Relaxed crystal structures

Ga3AlSbAs3 (R3m), no spin, relaxed in r2SCAN+rVV10:
{"group": "R3m", "cell": {"a": 8.161, "c": 9.997}, "sites": [["Ga", "9b", 0.1616, 0.8384, 0], ["Al", "3a", 0, 0, 0.6806], ["Sb", "3a", 0, 0, 0.4209], ["As", "9b", 0.167, 0.833, 0.7527]]}
